Relaxed point defects in Ba6Mg19In4 (F-43m)

Each is one defect in a periodic cell, named by the atoms that it adds and removes. Nearby atoms may have rearranged, and its site needn't be the most stable one. Unless it was free, the lattice is the bulk crystal's, which may come from another functional.

One interstitial H atom (Ba6HIn4Mg19), relaxed in r2SCAN with the lattice free:
30
Lattice="7.5071 0 -7.5071 -7.5071 -7.5071 0 0 7.5071 -7.5071" pbc="T T T"
In 2.574 2.641 -12.458
In 4.869 4.936 -12.458
Ba -0.032 0.035 -11.998
Mg 3.721 0.049 -11.31
Mg 7.461 3.789 -11.31
In 4.869 2.641 -10.162
In 2.574 4.936 -10.162
Mg -1.88 -1.812 -9.404
Mg 1.813 -1.81 -9.401
Mg -1.877 1.88 -9.401
Mg 1.815 1.883 -9.404
Ba -0.032 -4.406 -7.556
Ba -4.473 0.035 -7.556
Mg -0.032 0.035 -7.556
Ba 4.409 0.035 -7.556
H 7.475 0.035 -7.556
Mg 3.721 3.789 -7.57
Ba -0.032 4.476 -7.556
Mg 3.721 -3.718 -7.543
Mg -1.877 -1.81 -5.711
Mg 1.815 -1.812 -5.709
Mg -1.88 1.883 -5.709
Mg 1.813 1.88 -5.711
Mg -2.695 -4.809 -4.894
Mg -4.877 -2.627 -4.894
Mg -0.019 -3.718 -3.803
Mg 3.721 0.022 -3.803
Ba -0.032 0.035 -3.115
Mg -4.877 -4.809 -2.712
Mg -2.695 -2.627 -2.712
